Relaxed structures from a DFT study of these cases:
- Co on N's site in Nb4N3 (I4/mmm)
- interstitial Co in Nb4N3 (I4/mmm)
- dissolved Co in Nb4N3 (I4/mmm)
- Co on Nb's site in Nb4N3 (I4/mmm)
- Co migration by the interstitial mechanism in Nb4N3 (I4/mmm)
- Co migration by the vacancy mechanism in Nb4N3 (I4/mmm)

They can include metastable forms and reference structures, such as a clean host or a free molecule. Learned potentials proposed many of the starting structures, and made any amorphous part.

The perfect supercell (48 N and 64 Nb atoms), relaxed in r2SCAN:
112
Lattice="0 8.7916 8.6145 -8.7916 0 8.6145 8.7916 0 8.6145" pbc="T T T"
Nb -0.005 2.196 4.308
N 2.193 2.196 4.308
Nb -0.006 4.394 6.387
Nb -2.203 2.197 6.536
N -0.005 2.196 6.461
Nb 2.193 2.196 6.536
N 4.391 2.196 6.462
N 2.192 4.394 6.461
Nb -4.401 2.196 8.615
Nb -0.005 2.196 8.615
Nb 4.391 2.196 8.615
Nb -2.203 4.395 8.615
N -0.005 4.394 8.615
Nb 2.192 4.394 8.615
N 4.39 4.394 8.615
Nb -0.005 6.592 8.615
Nb -6.599 2.197 10.694
Nb -2.203 2.197 10.694
Nb 2.193 2.197 10.694
Nb 6.588 2.197 10.694
Nb -2.203 6.593 10.694
Nb 2.193 6.593 10.694
N -4.401 2.196 10.769
N -0.005 2.196 10.769
N 4.391 2.196 10.769
N 8.786 2.196 10.769
Nb -4.401 4.394 10.843
N -2.203 4.395 10.769
Nb -0.005 4.394 10.843
N 2.192 4.395 10.769
Nb 4.39 4.394 10.843
N 6.588 4.395 10.769
N -0.005 6.592 10.769
N 4.391 6.592 10.769
Nb -0.005 8.79 10.843
N 2.193 8.79 10.769
Nb -4.401 2.196 12.922
N -2.203 2.197 12.922
Nb -0.005 2.196 12.922
N 2.192 2.196 12.922
Nb 4.391 2.196 12.922
N 6.588 2.197 12.922
Nb -6.599 4.394 12.922
Nb -2.203 4.394 12.922
Nb 2.192 4.394 12.922
Nb 6.588 4.394 12.922
Nb -4.401 6.592 12.922
N -2.203 6.592 12.922
Nb -0.005 6.592 12.922
N 2.193 6.592 12.922
Nb 4.39 6.592 12.922
N 6.588 6.592 12.922
Nb -2.203 8.79 12.922
Nb 2.193 8.79 12.922
Nb -4.401 4.394 15.002
Nb -0.005 4.394 15.002
Nb 4.391 4.394 15.002
Nb -4.401 8.79 15.002
Nb -0.005 8.79 15.002
Nb 4.39 8.79 15.002
N -0.005 2.196 15.076
N 4.391 2.196 15.076
N -2.203 4.395 15.076
N 2.193 4.394 15.076
N 6.588 4.395 15.076
N -4.401 6.592 15.076
N -0.005 6.592 15.076
N 4.39 6.592 15.076
N 8.786 6.592 15.076
N -2.203 8.79 15.076
N 2.193 8.79 15.076
N 6.588 8.79 15.076
Nb -2.203 2.197 15.15
Nb 2.193 2.196 15.15
Nb -6.599 6.592 15.15
Nb -2.203 6.593 15.15
Nb 2.193 6.592 15.15
Nb 6.588 6.593 15.15
Nb -0.005 2.196 17.23
Nb -2.203 4.394 17.23
N -0.005 4.394 17.23
Nb 2.193 4.394 17.23
N 4.39 4.394 17.23
Nb -4.401 6.592 17.23
Nb -0.005 6.592 17.23
Nb 4.391 6.592 17.23
Nb -6.599 8.79 17.23
N -4.401 8.79 17.23
Nb -2.203 8.79 17.229
N -0.005 8.79 17.23
Nb 2.193 8.79 17.23
N 4.391 8.79 17.23
Nb 6.588 8.79 17.23
N 8.786 8.79 17.23
Nb -2.203 6.593 19.309
Nb 2.193 6.593 19.309
N 2.193 4.395 19.383
N -0.005 6.592 19.383
N 4.391 6.592 19.383
N -2.203 8.791 19.383
N 2.193 8.791 19.383
N 6.588 8.791 19.383
Nb -0.005 4.394 19.457
Nb -4.401 8.79 19.457
Nb -0.005 8.79 19.457
Nb 4.391 8.79 19.457
Nb -0.005 6.592 21.537
N 2.193 6.592 21.537
Nb -2.203 8.79 21.537
Nb 2.193 8.79 21.537
Nb -0.005 8.79 23.616
N 2.193 8.79 23.69
